Relaxed structures: Fm-3m ZrB12(111) on P63/mmc Ru(0001)

1 cell of ZrB12(111) on 4 of Ru(0001), with [1-10] along [11-20]; the film is strained by +3.3% and +3.3% in the plane and −0.4% along its normal. The learned potential PET-MAD placed the film on the substrate, for up to three pairs of terminations. DFT then relaxed up to 6 Å on each side of the interface, with the rest of the substrate held and the rest of the film rigid, and the same atoms of each slab alone.

The interface (36 B, 24 Ru and 3 Zr atoms), relaxed in r2SCAN+rVV10:
63
Lattice="5.3983 0 0 -2.6992 4.6751 0 0 0 38.4" pbc="T T F"
Ru 0.001 1.557 7.413
Ru 2.7 1.557 7.413
Ru -1.349 3.895 7.413
Ru 1.35 3.895 7.413
Ru 1.35 0.779 9.465
Ru 4.049 0.779 9.465
Ru 0 3.117 9.465
Ru 2.699 3.117 9.465
Ru -0.001 1.557 11.617
Ru 2.699 1.557 11.617
Ru -1.35 3.895 11.617
Ru 1.349 3.895 11.617
Ru 4.038 0.774 13.744
Ru -0.014 3.124 13.729
Ru 2.695 3.125 13.731
Ru 1.336 0.781 13.753
Ru -0.01 1.566 15.851
Ru 2.699 1.565 15.851
Ru -1.351 3.922 15.893
Ru 1.341 3.878 15.851
Ru 4.038 0.803 17.912
Ru 0.014 3.161 17.997
Ru 2.669 3.163 17.995
Ru 1.338 0.831 18.064
B -0.224 1.542 19.571
B 2.896 1.543 19.568
B -2.27 4.541 19.755
B -0.468 4.535 19.753
B 0.446 3.105 20.124
B 2.221 3.102 20.12
B -1.375 3.794 21.181
B -0.484 2.126 21.268
B 3.152 2.123 21.266
Zr 1.352 4.345 22.1
B 1.329 0.082 22.613
B 0.419 1.657 22.633
B 2.245 1.654 22.634
B -0.49 1.152 24.081
B 3.168 1.158 24.08
B 0.418 2.739 24.085
B 2.249 2.742 24.081
B -2.274 4.245 24.082
B -0.447 4.248 24.083
B 0.431 0.628 25.528
B 2.25 0.638 25.528
B 1.334 2.207 25.53
Zr -1.363 2.716 26.207
B 3.13 0.126 26.873
B 4.946 0.121 26.872
B 1.335 3.226 26.876
B -0.448 1.179 28.319
B 3.115 1.178 28.325
B 0.424 2.69 28.321
B 2.242 2.689 28.326
B -2.235 4.277 28.32
B -0.49 4.277 28.321
B 4.038 0.624 29.789
B 0.455 3.764 29.786
B 2.223 3.768 29.789
Zr 1.325 1.162 30.184
B 4.043 1.792 30.964
B -0.551 3.183 30.967
B 3.239 3.183 30.959

The strained slab of Fm-3m ZrB12(111) alone (36 B and 3 Zr atoms), relaxed in r2SCAN+rVV10:
39
Lattice="5.3983 0 0 -2.6992 4.6751 0 0 0 25.6" pbc="T T F"
B 2.834 1.228 7.142
B -0.734 4.413 7.139
B 4.542 1.154 7.436
B 1.97 2.851 7.421
B 0.189 2.968 7.429
B 2.836 4.333 7.429
B 3.174 2.095 8.658
B -1.292 3.689 8.662
B -0.452 2.132 8.807
Zr 1.206 4.287 9.487
B 1.369 0.045 10.064
B 0.454 1.609 10.114
B 2.265 1.61 10.062
B -0.489 1.095 11.528
B 3.169 1.101 11.527
B 0.419 2.682 11.532
B 2.25 2.685 11.528
B -2.272 4.188 11.53
B -0.445 4.191 11.53
B 0.433 0.571 12.975
B 2.251 0.581 12.975
B 1.336 2.15 12.977
Zr -1.361 2.659 13.654
B 3.131 0.069 14.32
B 4.947 0.064 14.319
B 1.337 3.169 14.323
B -0.447 1.122 15.766
B 3.116 1.121 15.772
B 0.426 2.633 15.769
B 2.244 2.632 15.773
B -2.234 4.22 15.768
B -0.489 4.22 15.768
B 4.04 0.567 17.236
B 0.457 3.707 17.233
B 2.224 3.711 17.237
Zr 1.327 1.105 17.631
B 4.045 1.734 18.411
B -0.55 3.126 18.415
B 3.24 3.126 18.406

The interface (36 B, 24 Ru and 3 Zr atoms), relaxed in r2SCAN+rVV10:
63
Lattice="5.3983 0 0 -2.6992 4.6751 0 0 0 38.4" pbc="T T F"
Ru 0.001 1.557 7.386
Ru 2.7 1.557 7.386
Ru -1.349 3.895 7.386
Ru 1.35 3.895 7.386
Ru 1.35 0.779 9.438
Ru 4.049 0.779 9.438
Ru 0 3.117 9.438
Ru 2.699 3.117 9.438
Ru -0.001 1.557 11.589
Ru 2.699 1.557 11.589
Ru -1.35 3.895 11.589
Ru 1.349 3.895 11.589
Ru 1.344 0.78 13.721
Ru 4.042 0.781 13.721
Ru -0.009 3.121 13.72
Ru 2.694 3.119 13.721
Ru -0.003 1.576 15.844
Ru 2.696 1.557 15.796
Ru -1.343 3.889 15.847
Ru 1.333 3.886 15.845
Ru 1.341 0.79 17.925
Ru 4.031 0.788 17.919
Ru -0.004 3.117 17.943
Ru 2.682 3.11 17.924
B -0.021 1.035 19.666
B -1.823 4.159 19.662
B 1.782 4.155 19.661
Zr 2.688 1.534 20.532
B -0.023 2.073 21.021
B -0.925 3.639 21.011
B 0.882 3.636 21.016
B 1.766 0.018 22.468
B 3.6 0.019 22.47
B 0.892 1.524 22.477
B 4.469 1.521 22.475
B 1.808 3.113 22.474
B 3.556 3.111 22.468
B -0.918 2.579 23.914
B 0.896 2.581 23.922
B -0.012 4.153 23.917
Zr 2.685 4.665 24.585
B 2.687 0.5 25.262
B 1.778 2.074 25.259
B 3.595 2.074 25.259
B -0.882 1.549 26.704
B 0.858 1.543 26.706
B -1.801 3.134 26.705
B 1.766 3.13 26.71
B -0.925 4.637 26.707
B 0.902 4.64 26.708
B 1.799 1.029 28.139
B 3.613 1.049 28.163
B 2.69 2.607 28.173
Zr -0.085 3.035 28.731
B 0.906 0.511 29.471
B 4.543 0.579 29.533
B 2.717 3.65 29.553
B -0.963 4.454 30.832
B 0.8 4.502 30.823
B 0.709 1.554 30.889
B 1.628 3.022 30.882
B 4.4 1.536 31.044
B 3.548 2.997 31.027

The strained slab of Fm-3m ZrB12(111) alone (36 B and 3 Zr atoms), relaxed in r2SCAN+rVV10:
39
Lattice="5.3983 0 0 -2.6992 4.6751 0 0 0 25.6" pbc="T T F"
B -0.061 0.939 7.192
B -1.937 4.217 7.212
B 1.842 4.224 7.182
Zr 2.711 1.509 7.93
B -0.03 2.09 8.382
B -0.917 3.629 8.37
B 0.858 3.624 8.373
B 1.767 0.013 9.831
B 3.588 0.014 9.832
B 0.889 1.524 9.839
B 4.459 1.522 9.84
B 1.798 3.101 9.829
B 3.555 3.098 9.824
B -0.925 2.578 11.282
B 0.894 2.577 11.285
B -0.018 4.151 11.285
Zr 2.682 4.663 11.952
B 2.685 0.497 12.629
B 1.775 2.071 12.626
B 3.592 2.071 12.626
B -0.885 1.546 14.072
B 0.856 1.54 14.073
B -1.804 3.131 14.073
B 1.763 3.128 14.077
B -0.928 4.634 14.075
B 0.899 4.637 14.075
B 1.796 1.026 15.507
B 3.611 1.047 15.531
B 2.688 2.605 15.541
Zr -0.088 3.033 16.098
B 0.903 0.508 16.838
B 4.54 0.577 16.901
B 2.714 3.647 16.921
B 1.625 3.02 18.25
B -0.966 4.452 18.2
B 0.797 4.5 18.19
B 0.706 1.552 18.256
B 4.397 1.534 18.412
B 3.545 2.995 18.395
